Relaxed structures: amorphous Ba0.8Zr0.2O1.2 on GaN

The learned potential PET-MAD made the insulator by melting and quenching. DFT then relaxed each cell, the stacks only partly.

A periodic stack with two interfaces, and hydrogen caps where the channel is cut (Ba36Ga120H18N120O63Zr9), relaxed in r2SCAN:
366
Lattice="9.5674 5.5237 0 -9.5674 5.5237 0 0 0 53.5093" pbc="T T T"
Ga -0.214 5.652 0.048
Ga 4.901 2.861 0.057
Ga 6.35 5.283 0.061
Ga -3.061 5.573 0.128
Ga 1.575 2.778 0.315
N -7.868 4.672 0.531
N 0.005 1.779 0.586
N 3.239 1.925 0.607
N -4.669 4.529 0.562
N 1.47 4.656 0.556
N 6.437 7.222 0.558
N 3.194 7.352 0.629
N 0.031 7.463 0.634
N -1.592 4.513 0.733
N 4.658 4.649 0.725
N -1.568 10.039 0.68
N -3.248 7.339 0.787
Ga -7.958 4.611 2.509
Ga -4.768 4.582 2.542
Ga 6.383 7.347 2.529
Ga -0.026 1.819 2.578
Ga -1.592 4.585 2.636
Ga 1.583 4.638 2.583
Ga 4.765 4.618 2.626
Ga -6.354 7.363 2.6
Ga 0.011 7.394 2.575
Ga 3.19 7.367 2.553
Ga -1.587 10.116 2.596
Ga -3.191 7.366 2.677
N 0 0 3.237
N -4.784 2.762 3.237
N -1.595 2.762 3.237
N 1.595 2.762 3.237
N 4.784 2.762 3.237
N -6.378 5.524 3.237
N -3.189 5.524 3.237
N 0 5.524 3.237
N 3.189 5.524 3.237
N 6.378 5.524 3.237
N -1.595 8.286 3.237
N 1.595 8.286 3.237
Ga 0 0 5.194
Ga -4.784 2.762 5.194
Ga -1.595 2.762 5.194
Ga 1.595 2.762 5.194
Ga 4.784 2.762 5.194
Ga -6.378 5.524 5.194
Ga -3.189 5.524 5.194
Ga 0 5.524 5.194
Ga 3.189 5.524 5.194
Ga 6.378 5.524 5.194
Ga -1.595 8.286 5.194
Ga 1.595 8.286 5.194
N -3.189 1.841 5.834
N 0 1.841 5.834
N 3.189 1.841 5.834
N -7.973 4.603 5.834
N -4.784 4.603 5.834
N -1.595 4.603 5.834
N 1.595 4.603 5.834
N 4.784 4.603 5.834
N 7.973 4.603 5.834
N -3.189 7.365 5.834
N 0 7.365 5.834
N 3.189 7.365 5.834
Ga -3.189 1.841 7.791
Ga 0 1.841 7.791
Ga 3.189 1.841 7.791
Ga -7.973 4.603 7.791
Ga -4.784 4.603 7.791
Ga -1.595 4.603 7.791
Ga 1.595 4.603 7.791
Ga 4.784 4.603 7.791
Ga 7.973 4.603 7.791
Ga -3.189 7.365 7.791
Ga 0 7.365 7.791
Ga 3.189 7.365 7.791
N 0 0 8.432
N -4.784 2.762 8.432
N -1.595 2.762 8.432
N 1.595 2.762 8.432
N 4.784 2.762 8.432
N -6.378 5.524 8.432
N -3.189 5.524 8.432
N 0 5.524 8.432
N 3.189 5.524 8.432
N 6.378 5.524 8.432
N -1.595 8.286 8.432
N 1.595 8.286 8.432
Ga 0 0 10.389
Ga -4.784 2.762 10.389
Ga -1.595 2.762 10.389
Ga 1.595 2.762 10.389
Ga 4.784 2.762 10.389
Ga -6.378 5.524 10.389
Ga -3.189 5.524 10.389
Ga 0 5.524 10.389
Ga 3.189 5.524 10.389
Ga 6.378 5.524 10.389
Ga -1.595 8.286 10.389
Ga 1.595 8.286 10.389
N -3.189 1.841 11.029
N 0 1.841 11.029
N 3.189 1.841 11.029
N -7.973 4.603 11.029
N -4.784 4.603 11.029
N -1.595 4.603 11.029
N 1.595 4.603 11.029
N 4.784 4.603 11.029
N 7.973 4.603 11.029
N -3.189 7.365 11.029
N 0 7.365 11.029
N 3.189 7.365 11.029
H -3.189 1.841 12.049
H 0 1.841 12.049
H 3.189 1.841 12.049
H -7.973 4.603 12.049
H -1.595 4.603 12.049
H 4.784 4.603 12.049
H -3.189 7.365 12.049
H 0 7.365 12.049
H 3.189 7.365 12.049
H -3.189 1.841 16.009
H 0 1.841 16.009
H 3.189 1.841 16.009
H -7.973 4.603 16.009
H -1.595 4.603 16.009
H 4.784 4.603 16.009
H -3.189 7.365 16.009
H 0 7.365 16.009
H 3.189 7.365 16.009
N -3.189 1.841 17.029
N 0 1.841 17.029
N 3.189 1.841 17.029
N -7.973 4.603 17.029
N -4.784 4.603 17.029
N -1.595 4.603 17.029
N 1.595 4.603 17.029
N 4.784 4.603 17.029
N 7.973 4.603 17.029
N -3.189 7.365 17.029
N 0 7.365 17.029
N 3.189 7.365 17.029
Ga 0 0 17.669
Ga -4.784 2.762 17.669
Ga -1.595 2.762 17.669
Ga 1.595 2.762 17.669
Ga 4.784 2.762 17.669
Ga -6.378 5.524 17.669
Ga -3.189 5.524 17.669
Ga 0 5.524 17.669
Ga 3.189 5.524 17.669
Ga 6.378 5.524 17.669
Ga -1.595 8.286 17.669
Ga 1.595 8.286 17.669
N 0 0 19.626
N -4.784 2.762 19.626
N -1.595 2.762 19.626
N 1.595 2.762 19.626
N 4.784 2.762 19.626
N -6.378 5.524 19.626
N -3.189 5.524 19.626
N 0 5.524 19.626
N 3.189 5.524 19.626
N 6.378 5.524 19.626
N -1.595 8.286 19.626
N 1.595 8.286 19.626
Ga -3.189 1.841 20.266
Ga 0 1.841 20.266
Ga 3.189 1.841 20.266
Ga -7.973 4.603 20.266
Ga -4.784 4.603 20.266
Ga -1.595 4.603 20.266
Ga 1.595 4.603 20.266
Ga 4.784 4.603 20.266
Ga 7.973 4.603 20.266
Ga -3.189 7.365 20.266
Ga 0 7.365 20.266
Ga 3.189 7.365 20.266
N -3.189 1.841 22.223
N 0 1.841 22.223
N 3.189 1.841 22.223
N -7.973 4.603 22.223
N -4.784 4.603 22.223
N -1.595 4.603 22.223
N 1.595 4.603 22.223
N 4.784 4.603 22.223
N 7.973 4.603 22.223
N -3.189 7.365 22.223
N 0 7.365 22.223
N 3.189 7.365 22.223
Ga 0 0 22.863
Ga -4.784 2.762 22.863
Ga -1.595 2.762 22.863
Ga 1.595 2.762 22.863
Ga 4.784 2.762 22.863
Ga -6.378 5.524 22.863
Ga -3.189 5.524 22.863
Ga 0 5.524 22.863
Ga 3.189 5.524 22.863
Ga 6.378 5.524 22.863
Ga -1.595 8.286 22.863
Ga 1.595 8.286 22.863
N 0 0 24.82
N -4.784 2.762 24.82
N -1.595 2.762 24.82
N 1.595 2.762 24.82
N 4.784 2.762 24.82
N -6.378 5.524 24.82
N -3.189 5.524 24.82
N 0 5.524 24.82
N 3.189 5.524 24.82
N 6.378 5.524 24.82
N -1.595 8.286 24.82
N 1.595 8.286 24.82
Ga 7.972 4.626 25.349
Ga -7.97 4.635 25.427
Ga 4.762 4.597 25.432
Ga -3.233 7.336 25.433
Ga 0.008 7.336 25.371
Ga -3.172 1.875 25.484
Ga -0.006 1.863 25.482
Ga -4.781 4.609 25.532
Ga 1.581 4.59 25.549
Ga 3.217 7.346 25.468
Ga -6.364 7.363 25.532
Ga -1.593 4.615 25.556
N 7.904 4.609 27.297
N -0.011 7.382 27.334
N -0.014 1.841 27.397
N -8.025 4.646 27.383
N 4.736 4.652 27.359
N -3.215 7.36 27.379
N -3.132 1.877 27.459
N -4.78 4.602 27.478
N 1.555 4.552 27.519
N -1.578 4.672 27.502
N -6.27 7.35 27.5
N 3.172 7.35 27.457
Ga -1.628 8.281 27.561
Ga 1.579 8.314 27.687
Ga 6.326 5.551 27.784
Ga 9.462 5.549 27.985
Ga 1.62 2.645 28.131
Ga -4.752 2.771 28.173
Ga 4.876 2.868 28.161
Ga -6.39 5.475 28.174
Ga -3.182 5.548 28.241
Ga 3.143 5.478 28.17
Ga -1.511 2.83 28.255
Ga 0.001 5.582 28.291
O 9.009 5.213 29.727
O 1.693 2.008 29.836
O 5.491 3.422 29.814
O -6.742 4.985 29.936
O 0.291 6.272 29.944
O 4.847 8.062 29.927
O -1.26 3.054 30.015
O 3.264 5.327 29.965
O -3.249 5.881 30.012
Zr -8.515 5.597 30.873
Ba 2.596 7.67 31.032
Ba -1.557 8.373 30.954
Ba -5.286 6.816 31.319
Ba 0.953 3.795 31.38
Zr 4.701 4.791 31.442
Ba -3.2 3.664 31.536
O 0.709 9.425 31.829
O 0.891 1.267 32.422
O 3.48 3.594 32.358
O 6.4 4.192 32.47
O 4.386 6.459 32.478
O -4.986 5.449 33.378
Ba 8.129 6.139 33.506
O -2.439 2.784 34.031
Ba -7.317 5.911 34.639
Ba 4.389 8.171 34.6
Ba 4.644 4.096 34.746
Ba -3.471 6.153 35.323
O -0.418 1.455 35.669
O 2.215 9.165 35.836
O -0.64 4.839 35.879
Zr -1.639 3.165 35.962
O 4.221 6.113 36.031
O -5.768 6.919 36.441
O -3.608 3.831 36.454
O -3.419 8.567 36.538
Ba 1.674 5.731 36.912
Ba -0.07 8.99 37.011
Ba -5.877 4.45 37.873
Ba 0.876 1.781 38.03
O -1.501 2.754 38.003
Ba 5.794 6.559 37.99
Zr -4.832 8.246 37.984
O 2.847 3.623 38.199
O 0.192 6.977 38.484
O 1.062 10.429 38.611
Ba -1.874 5.257 38.943
O -4.372 6.574 39.009
O 5.477 4.19 39.23
O 4.138 7.662 39.561
Ba 3.172 5.154 40.405
Ba -1.725 9.561 40.626
Ba 1.717 8.852 40.663
O -2.628 4.88 41.379
Ba -4.608 6.467 41.547
Ba -4.05 2.549 41.663
O 6.552 5.567 41.988
O 1.359 6.816 42.033
O 3.751 3.259 42.225
O 0.16 10.282 42.355
O -2.94 8.198 42.467
O 3.297 8.91 42.733
Zr 5.329 4.202 42.975
O 4.179 6.039 43.001
Ba -0.996 6.2 43.062
Zr 2.63 7.052 43.59
Ba 8.154 6.082 43.929
Ba -8.015 4.692 44.407
O 1.551 5.587 44.524
Ba 2.371 3.25 44.624
O 5.176 4.057 44.94
O -1.581 6.02 45.478
O 2.819 7.957 45.512
O 0.435 1.451 45.614
O -0.752 9.656 45.582
Ba -2.744 8.036 46.244
O 7.132 6.489 46.424
O -6.229 6.99 46.486
Ba 4.709 6.042 46.599
Ba -1.423 3.547 46.675
Ba 0.768 6.484 46.715
O 1.2 3.84 47.141
Ba -5.914 4.411 47.05
Zr 8.789 5.43 47.18
Zr 1.63 1.864 47.495
O -8.237 5.195 47.642
O -0.429 1.612 48.432
O -1.661 9.694 48.48
O -1.828 4.838 48.799
O 4.52 5.94 49.175
O -5.841 3.404 49.292
O 1.473 6.692 49.292
O 2.317 2.214 49.382
Ba 0.346 4.106 49.876
Ba 4.278 3.597 50.171
Ba 7.309 6.369 50.221
Zr 3.232 7.162 50.231
Ba -7.64 5.292 50.306
Ba -0.493 8.029 50.261
Ba -3.628 4.447 50.507
O -1.515 3.016 51.604
O 3.014 5.33 51.593
O 4.868 7.769 51.616
O 1.786 8.254 51.59
O -0.35 10.695 51.618
O -5.576 6.018 51.733
O 6.169 3.703 52.253
O -1.632 6.416 52.289
Ga -1.585 2.729 53.385
Ga 3.12 5.547 53.395
Ga -6.188 5.588 53.394
Ga 4.824 8.139 53.394
Ga 1.672 8.325 53.402
Ga -0.022 10.948 53.386
Ga -1.723 8.192 53.488

A periodic stack with two interfaces, and hydrogen caps where the channel is cut (Ba36Ga120H18N120O63Zr9), relaxed in r2SCAN:
366
Lattice="9.5674 5.5237 0 -9.5674 5.5237 0 0 0 52.9259" pbc="T T T"
Ga -1.589 2.822 0.014
Ga 6.213 5.727 0.018
Ga 4.812 8.109 0.065
Ga 1.769 8.444 0.069
N -6.36 7.293 0.409
Ga -1.602 8.339 0.363
N 7.873 4.694 0.545
N 1.551 4.602 0.609
N 4.731 4.609 0.6
N -1.622 4.681 0.616
N -3.194 7.358 0.611
N 0.068 7.465 0.565
N 0.001 1.91 0.665
N -4.803 4.484 0.672
N 3.173 7.317 0.688
N -3.104 1.917 0.817
N -8.082 4.691 0.754
Ga 1.592 4.598 2.547
Ga -6.383 7.352 2.491
Ga 0.003 1.86 2.583
Ga -7.985 4.62 2.642
Ga -4.785 4.583 2.596
Ga -1.6 4.609 2.558
Ga 4.768 4.602 2.553
Ga 7.961 4.649 2.595
Ga -3.217 7.348 2.599
Ga 3.193 7.349 2.614
Ga 0.033 7.36 2.596
Ga -3.174 1.857 2.678
N 0 0 3.237
N -4.784 2.762 3.237
N -1.595 2.762 3.237
N 1.595 2.762 3.237
N 4.784 2.762 3.237
N -6.378 5.524 3.237
N -3.189 5.524 3.237
N 0 5.524 3.237
N 3.189 5.524 3.237
N 6.378 5.524 3.237
N -1.595 8.286 3.237
N 1.595 8.286 3.237
Ga 0 0 5.194
Ga -4.784 2.762 5.194
Ga -1.595 2.762 5.194
Ga 1.595 2.762 5.194
Ga 4.784 2.762 5.194
Ga -6.378 5.524 5.194
Ga -3.189 5.524 5.194
Ga 0 5.524 5.194
Ga 3.189 5.524 5.194
Ga 6.378 5.524 5.194
Ga -1.595 8.286 5.194
Ga 1.595 8.286 5.194
N -3.189 1.841 5.834
N 0 1.841 5.834
N 3.189 1.841 5.834
N -7.973 4.603 5.834
N -4.784 4.603 5.834
N -1.595 4.603 5.834
N 1.595 4.603 5.834
N 4.784 4.603 5.834
N 7.973 4.603 5.834
N -3.189 7.365 5.834
N 0 7.365 5.834
N 3.189 7.365 5.834
Ga -3.189 1.841 7.791
Ga 0 1.841 7.791
Ga 3.189 1.841 7.791
Ga -7.973 4.603 7.791
Ga -4.784 4.603 7.791
Ga -1.595 4.603 7.791
Ga 1.595 4.603 7.791
Ga 4.784 4.603 7.791
Ga 7.973 4.603 7.791
Ga -3.189 7.365 7.791
Ga 0 7.365 7.791
Ga 3.189 7.365 7.791
N 0 0 8.432
N -4.784 2.762 8.432
N -1.595 2.762 8.432
N 1.595 2.762 8.432
N 4.784 2.762 8.432
N -6.378 5.524 8.432
N -3.189 5.524 8.432
N 0 5.524 8.432
N 3.189 5.524 8.432
N 6.378 5.524 8.432
N -1.595 8.286 8.432
N 1.595 8.286 8.432
Ga 0 0 10.389
Ga -4.784 2.762 10.389
Ga -1.595 2.762 10.389
Ga 1.595 2.762 10.389
Ga 4.784 2.762 10.389
Ga -6.378 5.524 10.389
Ga -3.189 5.524 10.389
Ga 0 5.524 10.389
Ga 3.189 5.524 10.389
Ga 6.378 5.524 10.389
Ga -1.595 8.286 10.389
Ga 1.595 8.286 10.389
N -3.189 1.841 11.029
N 0 1.841 11.029
N 3.189 1.841 11.029
N -7.973 4.603 11.029
N -4.784 4.603 11.029
N -1.595 4.603 11.029
N 1.595 4.603 11.029
N 4.784 4.603 11.029
N 7.973 4.603 11.029
N -3.189 7.365 11.029
N 0 7.365 11.029
N 3.189 7.365 11.029
H -3.189 1.841 12.049
H 0 1.841 12.049
H 3.189 1.841 12.049
H -7.973 4.603 12.049
H -1.595 4.603 12.049
H 4.784 4.603 12.049
H -3.189 7.365 12.049
H 0 7.365 12.049
H 3.189 7.365 12.049
H -3.189 1.841 16.009
H 0 1.841 16.009
H 3.189 1.841 16.009
H -7.973 4.603 16.009
H -1.595 4.603 16.009
H 4.784 4.603 16.009
H -3.189 7.365 16.009
H 0 7.365 16.009
H 3.189 7.365 16.009
N -3.189 1.841 17.029
N 0 1.841 17.029
N 3.189 1.841 17.029
N -7.973 4.603 17.029
N -4.784 4.603 17.029
N -1.595 4.603 17.029
N 1.595 4.603 17.029
N 4.784 4.603 17.029
N 7.973 4.603 17.029
N -3.189 7.365 17.029
N 0 7.365 17.029
N 3.189 7.365 17.029
Ga 0 0 17.669
Ga -4.784 2.762 17.669
Ga -1.595 2.762 17.669
Ga 1.595 2.762 17.669
Ga 4.784 2.762 17.669
Ga -6.378 5.524 17.669
Ga -3.189 5.524 17.669
Ga 0 5.524 17.669
Ga 3.189 5.524 17.669
Ga 6.378 5.524 17.669
Ga -1.595 8.286 17.669
Ga 1.595 8.286 17.669
N 0 0 19.626
N -4.784 2.762 19.626
N -1.595 2.762 19.626
N 1.595 2.762 19.626
N 4.784 2.762 19.626
N -6.378 5.524 19.626
N -3.189 5.524 19.626
N 0 5.524 19.626
N 3.189 5.524 19.626
N 6.378 5.524 19.626
N -1.595 8.286 19.626
N 1.595 8.286 19.626
Ga -3.189 1.841 20.266
Ga 0 1.841 20.266
Ga 3.189 1.841 20.266
Ga -7.973 4.603 20.266
Ga -4.784 4.603 20.266
Ga -1.595 4.603 20.266
Ga 1.595 4.603 20.266
Ga 4.784 4.603 20.266
Ga 7.973 4.603 20.266
Ga -3.189 7.365 20.266
Ga 0 7.365 20.266
Ga 3.189 7.365 20.266
N -3.189 1.841 22.223
N 0 1.841 22.223
N 3.189 1.841 22.223
N -7.973 4.603 22.223
N -4.784 4.603 22.223
N -1.595 4.603 22.223
N 1.595 4.603 22.223
N 4.784 4.603 22.223
N 7.973 4.603 22.223
N -3.189 7.365 22.223
N 0 7.365 22.223
N 3.189 7.365 22.223
Ga 0 0 22.863
Ga -4.784 2.762 22.863
Ga -1.595 2.762 22.863
Ga 1.595 2.762 22.863
Ga 4.784 2.762 22.863
Ga -6.378 5.524 22.863
Ga -3.189 5.524 22.863
Ga 0 5.524 22.863
Ga 3.189 5.524 22.863
Ga 6.378 5.524 22.863
Ga -1.595 8.286 22.863
Ga 1.595 8.286 22.863
N 0 0 24.82
N -4.784 2.762 24.82
N -1.595 2.762 24.82
N 1.595 2.762 24.82
N 4.784 2.762 24.82
N -6.378 5.524 24.82
N -3.189 5.524 24.82
N 0 5.524 24.82
N 3.189 5.524 24.82
N 6.378 5.524 24.82
N -1.595 8.286 24.82
N 1.595 8.286 24.82
Ga 0.003 7.358 25.348
Ga -7.974 4.637 25.441
Ga -1.571 4.584 25.378
Ga -3.202 7.394 25.368
Ga 0.005 1.846 25.513
Ga 3.198 1.846 25.52
Ga -4.815 4.584 25.463
Ga 1.58 4.595 25.539
Ga 3.227 7.344 25.459
Ga 6.394 7.354 25.534
Ga -1.608 10.117 25.509
Ga 4.769 4.595 25.551
N 0.119 7.381 27.245
N -1.587 4.595 27.286
N -3.19 7.37 27.274
N -7.964 4.642 27.417
N 0.007 1.808 27.466
N -4.785 4.586 27.459
N 1.477 4.595 27.524
N 4.689 4.571 27.526
N -6.337 7.345 27.458
N 6.439 7.316 27.492
N 3.271 7.372 27.451
N -1.632 9.993 27.489
Ga -3.163 5.535 27.58
Ga 1.671 8.313 27.658
Ga -1.538 8.056 27.945
Ga -1.547 2.815 28.13
Ga -0.144 5.63 28.063
Ga -0.065 11.001 28.07
Ga -4.681 2.737 28.23
Ga 1.628 2.708 28.196
Ga 6.324 5.448 28.204
Ga -6.368 5.54 28.195
Ga 3.066 5.541 28.205
Ga -4.724 8.21 28.199
O -1.219 6.674 29.337
O -1.413 3.425 29.841
O -4.179 7.854 29.909
O -0.127 10.818 29.901
O 1.845 2.486 29.992
O -4.504 2.879 30.02
O -6.475 5.32 30.006
O 6.236 5.27 30.005
O 2.627 5.791 29.966
Ba -3.569 5.252 30.794
Zr -8.205 5.965 31.048
Ba -1.861 8.865 31.061
Ba 4.155 4.253 31.249
Ba 0.467 4.205 31.345
Ba -2.331 1.6 31.433
Ba 3.131 7.927 31.557
O 0.362 1.773 32.15
O 1.458 10 32.357
O -1.675 6.625 32.812
O -2.961 3.822 32.879
O 3.809 5.992 33.092
O 7.509 4.719 33.196
Zr -1.867 5.04 33.997
Ba -0.224 8.687 34.054
O -0.046 4.272 34.213
Ba 0.129 1.531 34.614
Ba 5.851 5.874 34.698
Ba 2.315 4.618 35.637
O -2.646 5.496 35.755
O 2.108 2.2 35.979
O -1.821 1.485 36.386
Ba -4.844 7.17 36.422
O 4.869 4.423 36.485
O 0.127 8.662 36.454
Ba -3.486 3.316 37.407
Ba -0.742 6.285 37.478
Ba 7.736 4.617 37.723
O -5.202 5.312 37.926
Ba 0.204 2.431 38.038
Ba 2.131 9.551 38.012
O 1.455 4.823 38.175
Ba 4.094 5.171 38.906
O -2.315 7.601 38.864
O -1.777 4.056 39.03
O -9.235 5.539 38.979
O 4.08 7.758 39.264
Ba -3.623 5.691 40.009
O 6.468 5.049 40.062
Ba 0.623 4.83 40.817
Ba -1.49 8.719 40.939
Zr 3.304 7.879 41.083
O 1.376 8.402 41.095
Ba -8.175 5.707 41.205
O -5.811 4.587 41.274
O 3.051 5.876 41.328
Ba 6.783 6.759 41.658
O 1.47 2.652 41.992
O -1.257 6.22 42.028
Ba 3.868 3.602 42.662
O -4.186 6.519 42.838
O 4.525 8.102 42.786
O -0.62 10.629 42.959
Zr -5.111 4.68 43.174
O 6.019 5.174 43.538
Zr -2.208 6.126 43.713
Ba 0.862 8.124 43.709
O -3.335 4.423 44.249
O -6.749 4.946 44.254
Ba 1.025 1.509 44.423
O -2.065 8.107 44.384
Zr 7.699 4.768 44.535
O 2.998 3.198 44.982
O -0.772 5.567 45.042
Ba 4.971 6.926 45.22
O -1.464 1.114 45.498
O 2.362 7.243 45.469
O -0.165 9.798 45.947
Ba -4.354 8.078 46.062
Ba 1.683 4.91 46.314
O 6.534 4.685 46.434
Ba 2.661 9.401 46.627
Ba -2.267 3.853 46.659
Ba -0.806 7.45 46.846
O -4.661 3.081 47.318
Zr 8.315 5.456 47.41
O -3.07 6.387 47.647
O 0.587 0.535 48.389
O -2.031 1.447 48.615
O 2.941 4.086 48.566
O 1.036 6.597 48.553
O -0.025 3.685 48.699
O -1.443 9.393 48.662
Ba 5.082 5.162 49.529
Zr 1.306 5.014 49.727
Ba -6.326 7.366 49.653
Zr -0.389 1.968 49.778
Ba -3.922 3.255 49.805
Ba 0.816 9.325 49.793
Ba -2.306 7.017 49.922
O 1.346 2.867 50.943
O 5.139 2.996 50.948
O 2.83 5.514 51.014
O -0.003 0.257 51.096
O -1.676 2.755 51.125
O -3.806 5.447 51.12
O -0.127 5.795 51.051
O 5.297 6.8 51.568
O 2.794 9.401 51.559
Ga 1.551 2.781 52.797
Ga 4.828 2.799 52.751
Ga 3.126 5.526 52.806
Ga -0.021 5.561 52.843
Ga -0.037 0.112 52.906
Ga -6.404 5.296 52.893
Ga -3.286 5.465 52.864
